Relaxed structures: I41/amd Sn(110) on Fd-3m La2Hf2O7(110)

12 cells of Sn(110) on 2 of La2Hf2O7(110), with [1-11] along [1-1-2]; the film is strained by +4.4% and −1.0% in the plane and −0.9% along its normal. The learned potential PET-MAD placed the film on the substrate, for up to three pairs of terminations. DFT then relaxed up to 6 Å on each side of the interface, with the rest of the substrate held and the rest of the film rigid, and the same atoms of each slab alone.

The interface (Hf40La40O140Sn72), relaxed in r2SCAN+rVV10:
292
Lattice="7.5917 10.7363 0 -7.5917 10.7363 0 0 0 44.8" pbc="T T F"
O 1.687 8.109 6.849
O 1.687 18.846 6.849
O -1.687 8.106 6.854
O -1.687 18.842 6.854
La -3.802 9.571 7.059
La 3.79 9.571 7.059
Hf -0.002 9.229 7.193
Hf -0.002 19.966 7.193
O -6.116 10.749 7.41
O -1.474 10.747 7.408
O 1.476 10.749 7.41
O 6.118 10.747 7.408
O -3.795 11.459 8.687
O 3.797 11.459 8.687
La -1.923 6.697 8.819
La 1.924 6.697 8.82
La -1.923 17.433 8.819
La 1.924 17.433 8.82
O 0 2.124 8.94
O -3.799 8.301 8.876
O 3.793 8.301 8.876
O 0 12.86 8.94
O -3.795 15.921 8.93
O 3.796 15.921 8.93
O 0.001 5.505 8.958
O 0.002 8.545 9.005
Hf -5.787 11.939 9.011
Hf -1.804 11.936 9.01
Hf 1.805 11.939 9.011
Hf 5.788 11.936 9.01
O 0.001 16.241 8.958
O 0.002 19.281 9.005
O -5.336 13.437 10.375
O -2.256 13.439 10.372
O 2.256 13.437 10.375
O 5.335 13.439 10.372
O -6.011 10.7 10.512
O -1.582 10.699 10.514
O 1.581 10.7 10.512
O 6.009 10.699 10.514
La -0.002 4.045 10.675
Hf -3.797 14.834 10.701
La -0.002 14.781 10.675
Hf 3.795 14.834 10.701
La -3.796 9.255 10.916
Hf 0 9.324 10.902
La 3.795 9.255 10.916
Hf 0 20.06 10.902
O -2.237 5.362 11.2
O 2.236 5.364 11.198
O -1.578 8.072 11.186
O 1.579 8.074 11.189
O -2.237 16.099 11.2
O 2.236 16.1 11.198
O -1.578 18.808 11.186
O 1.579 18.81 11.189
O 0 2.684 12.722
O 0 5.849 12.722
Hf -1.898 6.71 12.722
Hf 1.898 6.71 12.722
O -3.796 7.572 12.722
O 3.796 7.572 12.722
O 0 10.256 12.722
O -3.796 10.736 12.722
O 3.796 10.736 12.722
La -5.694 12.078 12.722
La -1.898 12.078 12.722
La 1.898 12.078 12.722
La 5.694 12.078 12.722
O 0 13.42 12.722
O -3.796 13.901 12.722
O 3.796 13.901 12.722
O 0 16.585 12.722
Hf -1.898 17.446 12.722
Hf 1.898 17.446 12.722
O 0 20.992 12.722
O -2.238 5.368 14.28
O 2.238 5.368 14.28
O -1.558 8.052 14.28
O 1.558 8.052 14.28
O -2.238 16.104 14.28
O 2.238 16.104 14.28
O -1.558 18.789 14.28
O 1.558 18.788 14.28
La 0 4.026 14.62
La -3.796 9.394 14.62
Hf 0 9.394 14.62
La 3.796 9.394 14.62
Hf -3.796 14.762 14.62
La 0 14.762 14.62
Hf 3.796 14.762 14.62
Hf 0 20.131 14.62
O -6.034 10.736 14.959
O -1.558 10.736 14.959
O 1.558 10.736 14.959
O 6.034 10.736 14.959
O -5.354 13.42 14.959
O -2.238 13.42 14.959
O 2.238 13.42 14.959
O 5.354 13.42 14.959
O 0 2.203 16.517
O 0 5.368 16.517
La -1.898 6.71 16.517
La 1.898 6.71 16.517
O -3.796 8.052 16.517
O 3.796 8.052 16.517
O 0 8.533 16.517
O -3.796 11.217 16.517
O 3.796 11.217 16.517
Hf -5.694 12.078 16.517
Hf -1.898 12.078 16.517
Hf 1.898 12.078 16.517
Hf 5.694 12.078 16.517
O 0 12.94 16.517
O -3.796 15.624 16.517
O 3.796 15.624 16.517
O 0 16.104 16.517
La -1.898 17.446 16.517
La 1.898 17.446 16.517
O 0 19.269 16.517
O -6.034 10.736 18.075
O -1.558 10.736 18.075
O 1.558 10.736 18.075
O 6.034 10.736 18.075
O -5.354 13.42 18.075
O -2.238 13.42 18.075
O 2.238 13.42 18.075
O 5.354 13.42 18.075
La 0 4.026 18.415
La -3.796 9.394 18.415
Hf 0 9.394 18.415
La 3.796 9.394 18.415
Hf -3.796 14.762 18.415
La 0 14.762 18.415
Hf 3.796 14.762 18.415
Hf 0 20.131 18.415
O -2.238 5.368 18.755
O 2.238 5.368 18.755
O -1.558 8.052 18.755
O 1.558 8.052 18.755
O -2.238 16.104 18.755
O 2.238 16.104 18.755
O -1.558 18.789 18.755
O 1.558 18.788 18.755
O 0.013 5.886 20.279
Hf -1.887 6.666 20.315
Hf 1.901 6.683 20.306
O -3.797 7.569 20.324
O 3.796 7.593 20.317
O -0.021 10.264 20.313
O -3.787 10.753 20.317
O 3.797 10.764 20.307
La -5.681 12.118 20.296
La -1.896 12.114 20.294
La 1.93 12.156 20.301
La 5.672 12.153 20.305
O 3.788 13.908 20.332
O -0.013 16.623 20.271
Hf -1.9 17.417 20.303
Hf 1.884 17.407 20.303
O 0.026 21.023 20.302
O 0.014 2.715 20.351
O -0.003 13.449 20.352
O -3.791 13.924 20.35
O -2.211 5.315 21.817
O 2.201 16.053 21.816
O 2.258 5.364 21.872
O -1.571 8.046 21.868
O 1.558 8.051 21.861
O -2.264 16.113 21.872
O -1.554 18.795 21.852
O 1.558 18.776 21.86
La -3.775 9.276 22.15
Hf -0.013 9.331 22.138
Hf 0.003 20.093 22.125
La 3.801 9.359 22.176
Hf -3.795 14.781 22.277
Hf 3.796 14.828 22.327
La -0.015 3.997 22.403
La 0.027 14.721 22.412
O -5.965 10.691 22.514
O -1.582 10.712 22.538
O 1.568 10.712 22.501
O 6.025 10.729 22.49
O 5.341 13.433 22.628
O -5.307 13.415 22.66
O -2.24 13.441 22.653
O 2.278 13.419 22.659
O 0.033 2.043 24.035
Hf -5.734 11.911 24.028
Hf 1.842 11.919 24.026
Hf -1.806 11.975 24.037
Hf 5.761 11.982 24.029
O 3.765 15.933 24.031
O -0.017 16.257 24.049
O -0.017 19.338 24.05
O -0.002 5.503 24.064
La 1.874 6.755 24.081
O 0.02 8.537 24.066
O 3.803 11.269 24.137
O 0.03 12.825 24.064
La -1.889 17.503 24.054
La 1.917 17.453 24.092
La -1.945 6.689 24.244
O 3.784 8.244 24.18
O -3.829 8.276 24.204
O -3.796 15.789 24.182
O -3.762 11.39 24.307
O 1.506 10.609 25.536
O 6.047 10.649 25.541
O -6.072 10.636 25.582
O -1.457 10.701 25.595
Hf -0.04 9.233 25.907
Hf -0.008 20.05 25.889
La 3.827 9.671 26.023
La -3.644 9.613 26.064
O 1.634 7.974 26.232
O -1.727 8.11 26.156
Sn -3.861 14.933 26.157
O -1.677 18.765 26.204
O 1.451 18.641 26.282
Sn -1.767 3.211 26.586
Sn 3.782 15.909 27.094
Sn 0.83 4.337 27.334
Sn -1.376 13.295 27.273
Sn 2.943 13.003 27.438
Sn 1.077 16.921 27.515
Sn -2.075 17.126 27.595
Sn 2.358 6.963 27.966
Sn 0.566 11.61 28.838
Sn 7.278 10.858 28.879
Sn -0.469 8.764 29.196
Sn -3.252 12.072 29.159
Sn -5.965 12.996 29.189
Sn 5.206 12.959 29.44
Sn -2.9 6.336 29.607
Sn 2.715 9.663 29.614
Sn 5.54 8.538 29.673
Sn -3.604 9.195 29.67
Sn 1.938 14.44 29.806
Sn -1.046 14.93 29.751
Sn 1.012 18.758 29.776
Sn 0.141 5.89 29.891
Sn -4.039 15.602 30.154
Sn -1.529 4.116 31.681
Sn 3.687 11.494 31.746
Sn 0.55 12.418 31.726
Sn 1.454 8.006 31.755
Sn 6.756 10.598 31.844
Sn -2.527 13.204 31.772
Sn -0.004 16.905 31.845
Sn 1.575 3.372 31.9
Sn 4.512 7.009 31.917
Sn 3.15 16.051 31.924
Sn -1.654 8.884 31.952
Sn -5.36 9.646 31.998
Sn -0.878 2.115 33.837
Sn 1.653 5.694 33.837
Sn -1.511 6.589 33.837
Sn -4.674 7.484 33.837
Sn 4.183 9.273 33.837
Sn 1.02 10.168 33.837
Sn -2.143 11.062 33.837
Sn -5.306 11.957 33.837
Sn 3.551 13.746 33.837
Sn 0.387 14.641 33.837
Sn -2.776 15.536 33.837
Sn -0.245 19.114 33.837
Sn 0.378 3.907 35.971
Sn -2.785 4.802 35.971
Sn 2.908 7.486 35.971
Sn -0.255 8.381 35.971
Sn -3.418 9.275 35.971
Sn -6.581 10.17 35.971
Sn 5.439 11.065 35.971
Sn 2.276 11.96 35.971
Sn -0.888 12.854 35.971
Sn -4.051 13.749 35.971
Sn 1.643 16.433 35.971
Sn -1.52 17.328 35.971
Sn 0.706 1.673 37.922
Sn 3.237 5.252 37.922
Sn 0.073 6.147 37.922
Sn -3.09 7.042 37.922
Sn 5.767 8.831 37.922
Sn 2.604 9.726 37.922
Sn -0.559 10.62 37.922
Sn -3.722 11.515 37.922
Sn 5.135 13.304 37.922
Sn 1.971 14.199 37.922
Sn -1.192 15.094 37.922
Sn 1.339 18.672 37.922

The strained slab of I41/amd Sn(110) alone (Sn72), relaxed in r2SCAN+rVV10:
72
Lattice="7.5917 10.7363 0 -7.5917 10.7363 0 0 0 24" pbc="T T F"
Sn -0.129 3.725 6.946
Sn 2.399 7.304 6.945
Sn -0.76 8.198 6.947
Sn -3.927 9.092 6.945
Sn 4.931 10.882 6.945
Sn 1.769 11.778 6.946
Sn -1.394 12.671 6.946
Sn -4.559 13.566 6.947
Sn 4.3 15.354 6.945
Sn 1.135 16.252 6.946
Sn -2.027 17.145 6.946
Sn 0.505 20.724 6.946
Sn 0.891 1.551 8.804
Sn 3.422 5.131 8.802
Sn 0.26 6.024 8.804
Sn -2.904 6.919 8.802
Sn 5.954 8.709 8.802
Sn 2.789 9.603 8.803
Sn -0.372 10.498 8.803
Sn -3.536 11.392 8.802
Sn 5.322 13.181 8.802
Sn 2.156 14.078 8.803
Sn -1.005 14.971 8.803
Sn 1.524 18.55 8.805
Sn 1.819 3.457 10.985
Sn -1.346 4.352 10.985
Sn 4.35 7.036 10.984
Sn 1.185 7.931 10.985
Sn -1.977 8.825 10.984
Sn -5.14 9.72 10.985
Sn 6.879 10.614 10.985
Sn 3.716 11.51 10.984
Sn 0.553 12.404 10.985
Sn -2.611 13.299 10.985
Sn 3.084 15.983 10.985
Sn -0.081 16.878 10.985
Sn -0.559 2.168 12.976
Sn 1.972 5.747 12.976
Sn -1.192 6.642 12.976
Sn -4.355 7.536 12.976
Sn 4.502 9.326 12.976
Sn 1.339 10.22 12.976
Sn -1.824 11.115 12.976
Sn -4.987 12.01 12.976
Sn 3.87 13.799 12.976
Sn 0.707 14.694 12.976
Sn -2.457 15.588 12.976
Sn 0.074 19.167 12.976
Sn 0.697 3.96 15.111
Sn -2.466 4.855 15.111
Sn 3.227 7.539 15.111
Sn 0.064 8.434 15.111
Sn -3.099 9.328 15.111
Sn -6.262 10.223 15.111
Sn 5.758 11.118 15.111
Sn 2.595 12.012 15.111
Sn -0.568 12.907 15.111
Sn -3.732 13.802 15.111
Sn 1.962 16.486 15.111
Sn -1.201 17.38 15.111
Sn 1.025 1.726 17.061
Sn 3.556 5.305 17.061
Sn 0.392 6.2 17.061
Sn -2.771 7.094 17.061
Sn 6.086 8.884 17.061
Sn 2.923 9.778 17.061
Sn -0.24 10.673 17.061
Sn -3.403 11.568 17.061
Sn 5.454 13.357 17.061
Sn 2.291 14.252 17.061
Sn -0.873 15.146 17.061
Sn 1.658 18.725 17.061
